Relaxed crystal structures

Li3YBr6 (C2), relaxed in r2SCAN+rVV10:
{"group": "C2", "cell": {"a": 6.816, "b": 11.812, "c": 6.764, "beta": 109.92}, "sites": [["Li", "2a", 0, -0.0128, 0], ["Li", "2a", 0, 0.3263, 0], ["Li", "2b", 0, 0.4921, 0.5], ["Y", "2a", 0, 0.6565, 0], ["Br", "4c", 0.2553, 0.6497, 0.7549], ["Br", "4c", 0.2427, 0.4864, 0.253], ["Br", "4c", 0.2539, 0.8267, 0.2402]]}

Na3YBr6 (R-3), relaxed in r2SCAN+rVV10:
{"group": "R-3", "cell": {"a": 7.283, "c": 19.774}, "sites": [["Y", "3a", 0, 0, 0], ["Na", "3b", 0, 0, 0.5], ["Na", "6c", 0, 0, 0.1904], ["Br", "18f", 0.298, 0.3175, 0.0839]]}

Li3ScCl6 (C2), relaxed in r2SCAN+rVV10:
{"group": "C2", "cell": {"a": 6.31, "b": 10.84, "c": 6.275, "beta": 109.95}, "sites": [["Li", "2a", 0, -0.0128, 0], ["Li", "2a", 0, 0.3226, 0], ["Li", "2b", 0, 0.4889, 0.5], ["Sc", "2a", 0, 0.6569, 0], ["Cl", "4c", 0.2452, 0.6505, 0.7639], ["Cl", "4c", 0.2349, 0.4925, 0.2454], ["Cl", "4c", 0.2463, 0.8213, 0.2347]]}

Li3AcI6 (C2), relaxed in r2SCAN+rVV10:
{"group": "C2", "cell": {"a": 7.57, "b": 13.357, "c": 7.48, "beta": 110}, "sites": [["Li", "2a", 0, -0.0128, 0], ["Li", "2a", 0, 0.3333, 0], ["Li", "2b", 0, 0.4953, 0.5], ["Ac", "2a", 0, 0.6562, 0], ["I", "4c", 0.2684, 0.6469, 0.7421], ["I", "4c", 0.2519, 0.4772, 0.2595], ["I", "4c", 0.2637, 0.8343, 0.2454]]}

Rb3LuI6 (C2), relaxed in r2SCAN+rVV10:
{"group": "C2", "cell": {"a": 8.829, "b": 14.729, "c": 8.324, "beta": 111.58}, "sites": [["Rb", "2a", 0, 0, 0], ["Rb", "2a", 0, 0.3231, 0], ["Rb", "2b", 0, 0.4731, 0.5], ["Lu", "2a", 0, 0.6633, 0], ["I", "4c", 0.1909, 0.6642, 0.769], ["I", "4c", 0.2211, 0.5215, 0.2242], ["I", "4c", 0.2204, 0.8043, 0.2292]]}

K3LuI6 (C2), relaxed in r2SCAN+rVV10:
{"group": "C2", "cell": {"a": 8.939, "b": 13.351, "c": 8.103, "beta": 107.73}, "sites": [["Lu", "2a", 0, 0, 0], ["K", "2a", 0, 0.6353, 0], ["K", "2b", 0, 0.1989, 0.5], ["K", "2b", 0, 0.803, 0.5], ["I", "4c", 0.1924, -0.0025, 0.7563], ["I", "4c", 0.2114, 0.1565, 0.2127], ["I", "4c", 0.2104, 0.8428, 0.2132]]}

Li3YI6 (C2), relaxed in r2SCAN:
{"group": "C2", "cell": {"a": 7.485, "b": 12.949, "c": 7.504, "beta": 108.95}, "sites": [["Li", "2a", 0, -0.0128, 0], ["Li", "2a", 0, 0.3343, 0], ["Li", "2b", 0, 0.5086, 0.5], ["Y", "2a", 0, 0.659, 0], ["I", "4c", 0.2555, 0.6528, 0.7588], ["I", "4c", 0.2379, 0.4916, 0.2517], ["I", "4c", 0.2483, 0.8266, 0.2369]]}

Li3LaI6 (C2), relaxed in r2SCAN+rVV10:
{"group": "C2", "cell": {"a": 7.497, "b": 13.096, "c": 7.445, "beta": 109.73}, "sites": [["Li", "2a", 0, -0.0128, 0], ["Li", "2a", 0, 0.3306, 0], ["Li", "2b", 0, 0.4969, 0.5], ["La", "2a", 0, 0.6563, 0], ["I", "4c", 0.2633, 0.6495, 0.7468], ["I", "4c", 0.2493, 0.4814, 0.2576], ["I", "4c", 0.2592, 0.8306, 0.2459]]}

K3LuI6 (C2), relaxed in r2SCAN+rVV10:
{"group": "C2", "cell": {"a": 8.335, "b": 14.011, "c": 8.099, "beta": 108.35}, "sites": [["Lu", "2a", 0, 0, 0], ["K", "2a", 0, 0.3373, 0], ["K", "2b", 0, 0.4942, 0.5], ["K", "2b", 0, 0.815, 0.5], ["I", "4c", 0.2151, 0.003, 0.7647], ["I", "4c", 0.2215, 0.1481, 0.2262], ["I", "4c", 0.2145, 0.8447, 0.2151]]}
